Relaxed structures from a DFT study of an adlayer of NH3 on Al-terminated θ-CuAl2(001)

They can include metastable forms and reference structures, such as a clean host or a free molecule. Learned potentials proposed many of the starting structures, and made any amorphous part.

A slab (Al64Cu24H30N10), relaxed in rev-vdW-DF2 with the first 48 atoms held:
128
Lattice="12.0884 0 0 0 12.0884 0 0 0 22.5" pbc="T T F"
Al 3.979 0.957 6
Al 10.023 0.957 6
Al 0.957 2.065 6
Al 7.001 2.065 6
Al 5.088 3.979 6
Al 11.132 3.979 6
Al 2.065 5.088 6
Al 8.11 5.088 6
Al 3.979 7.001 6
Al 10.023 7.001 6
Al 0.957 8.11 6
Al 7.001 8.11 6
Al 5.088 10.023 6
Al 11.132 10.023 6
Al 2.065 11.132 6
Al 8.11 11.132 6
Cu 0 0 7.218
Cu 6.044 0 7.218
Cu 3.022 3.022 7.218
Cu 9.066 3.022 7.218
Cu 0 6.044 7.218
Cu 6.044 6.044 7.218
Cu 3.022 9.066 7.218
Cu 9.066 9.066 7.218
Al 2.065 0.957 8.435
Al 8.11 0.957 8.435
Al 5.088 2.065 8.435
Al 11.132 2.065 8.435
Al 0.957 3.979 8.435
Al 7.001 3.979 8.435
Al 3.979 5.088 8.435
Al 10.023 5.088 8.435
Al 2.065 7.001 8.435
Al 8.11 7.001 8.435
Al 5.088 8.11 8.435
Al 11.132 8.11 8.435
Al 0.957 10.023 8.435
Al 7.001 10.023 8.435
Al 3.979 11.132 8.435
Al 10.023 11.132 8.435
Cu 0 0 9.653
Cu 6.044 0 9.653
Cu 3.022 3.022 9.653
Cu 9.066 3.022 9.653
Cu 0 6.044 9.653
Cu 6.044 6.044 9.653
Cu 3.022 9.066 9.653
Cu 9.066 9.066 9.653
Al 0.95 2.07 10.821
Al 7 2.055 10.848
Al 5.073 3.977 10.82
Al 11.139 3.964 10.8
Al 8.123 5.095 10.828
Al 0.949 8.106 10.817
Al 6.982 8.123 10.802
Al 5.098 10.014 10.791
Al 11.14 10.009 10.795
Al 3.982 0.944 10.871
Al 10.036 0.923 10.863
Al 2.043 5.096 10.886
Al 3.942 7.004 10.865
Al 10.03 7.004 10.878
Al 2.074 11.123 10.873
Al 8.129 11.107 10.873
Cu 9.062 2.958 12.125
Cu 12.044 6.033 12.123
Cu 5.979 6.063 12.124
Cu 9.057 9.032 12.118
Cu 3.01 9.067 12.111
Cu 0.03 12.077 12.111
Cu 6.105 0.008 12.16
Cu 3.023 3.055 12.169
Al 6.862 3.895 12.99
Al 2.104 0.929 13.101
Al 8.082 6.95 13.082
Al 4.083 11.033 13.148
Al 8.198 0.888 13.194
Al 11.171 2.067 13.202
Al 0.904 3.971 13.215
Al 9.994 4.995 13.151
Al 3.963 5.111 13.213
Al 1.996 7.04 13.163
Al 5.081 8.143 13.224
Al 11.147 8.132 13.225
Al 0.925 9.992 13.226
Al 6.984 9.98 13.218
Al 10.105 11.041 13.152
Al 5.024 1.992 13.254
H 7.156 2.299 15.117
N 7.948 1.628 15.208
N 10.775 7.711 15.246
N 11.199 1.435 15.259
N 0.984 4.487 15.274
N 4.288 4.833 15.296
H 10.079 6.946 15.329
N 4.622 7.945 15.274
N 7.526 10.145 15.259
N 1.369 10.302 15.252
H 8.426 10.664 15.343
H 4.825 0.42 15.387
H 10.676 0.544 15.383
H 0.119 1.232 15.384
N 4.635 1.44 15.355
H 8.766 2.209 15.434
H 1.41 5.432 15.386
H 3.659 7.561 15.367
H 2.137 10.992 15.354
H 3.616 1.509 15.527
H 4.227 3.834 15.516
H 12.084 4.549 15.563
H 7.677 9.185 15.605
H 5.208 5.168 15.652
H 7.521 5.942 15.661
H 11.651 7.422 15.705
H 10.421 8.549 15.729
H 4.62 8.901 15.657
H 1.665 9.404 15.663
H 3.559 5.317 15.838
H 5.278 7.366 15.821
H 0.544 10.635 15.77
H 1.453 3.813 15.896
H 6.81 10.587 15.855
H 7.781 0.981 15.991
H 10.928 2.104 15.993
H 5.141 1.893 16.13
N 6.938 5.836 16.512
H 7.215 4.938 16.927
H 7.257 6.557 17.17
